Relaxed structures from a DFT study of a free-standing (001) film of 7 cation layers cut from tetragonal (P42/nmc) HfO2; indexed on a 3.6 × 3.6 × 5.2 Å cell, bare

They can include metastable forms, forms that only their symmetry keeps from distorting, and reference structures, such as a clean host or a free molecule. Many lattices were held, and may come from another functional. Learned potentials proposed many of the starting structures, and made any amorphous part.

A film (14 Hf and 28 O atoms), relaxed in r2SCAN+rVV10:
42
Lattice="5.0421 0 0 0 5.0421 0 0 0 31.5" pbc="T T F"
O 1.184 1.432 6.994
O 3.705 3.953 6.994
Hf 2.439 0.177 7.933
Hf 4.96 2.698 7.933
O 3.719 1.418 8.864
O 1.198 3.94 8.864
O 1.229 1.387 9.593
O 3.75 3.908 9.593
Hf 0.041 0.054 10.562
Hf 2.562 2.575 10.562
O 3.813 1.317 11.557
O 1.292 3.839 11.557
O 1.296 1.311 12.155
O 3.817 3.832 12.156
Hf 2.554 0.049 13.16
Hf 0.033 2.57 13.161
O 3.823 1.301 14.175
O 1.302 3.822 14.175
O 1.303 1.299 14.733
O 3.824 3.82 14.734
Hf 0.043 0.039 15.751
Hf 2.564 2.561 15.751
O 3.822 1.297 16.768
O 1.301 3.818 16.768
O 1.3 1.295 17.326
O 3.821 3.816 17.326
Hf 2.552 0.027 18.341
Hf 0.031 2.548 18.341
O 3.822 1.279 19.346
O 1.301 3.8 19.346
O 1.298 1.272 19.944
O 3.819 3.794 19.944
Hf 0.045 0.017 20.94
Hf 2.566 2.538 20.94
O 3.758 1.21 21.909
O 1.237 3.731 21.909
O 1.21 1.182 22.636
O 3.731 3.703 22.636
Hf 4.978 2.43 23.567
Hf 2.457 4.951 23.567
O 3.722 1.173 24.506
O 1.201 3.694 24.506

A film (14 Hf and 28 O atoms), relaxed in r2SCAN+rVV10:
42
Lattice="5.0421 0 0 0 5.0421 0 0 0 31.5" pbc="T T F"
O 1.33 1.221 6.993
O 3.852 3.741 6.993
Hf 0.07 2.481 7.935
Hf 2.591 5.002 7.931
O 3.856 1.213 8.867
O 1.337 3.738 8.867
O 1.325 1.226 9.585
O 3.85 3.742 9.585
Hf 0.027 0.003 10.555
Hf 2.548 2.524 10.555
O 3.812 1.26 11.552
O 1.292 3.782 11.552
O 1.288 1.263 12.148
O 3.809 3.783 12.148
Hf 0.024 2.519 13.154
Hf 2.545 5.04 13.153
O 3.806 1.259 14.169
O 1.285 3.78 14.169
O 1.286 1.256 14.725
O 3.806 3.778 14.725
Hf 2.552 2.512 15.742
Hf 0.03 5.033 15.742
O 3.809 1.249 16.759
O 1.288 3.771 16.759
O 1.286 1.246 17.317
O 3.807 3.767 17.317
Hf 0.013 2.494 18.332
Hf 2.534 5.015 18.332
O 3.796 1.234 19.335
O 1.275 3.755 19.335
O 1.269 1.225 19.936
O 3.79 3.746 19.936
Hf 2.543 2.493 20.928
Hf 0.022 5.014 20.928
O 3.695 1.126 21.894
O 1.174 3.646 21.894
O 1.111 1.061 22.646
O 3.632 3.583 22.646
Hf 4.832 2.262 23.572
Hf 2.311 4.783 23.572
O 3.587 1.014 24.507
O 1.066 3.535 24.507
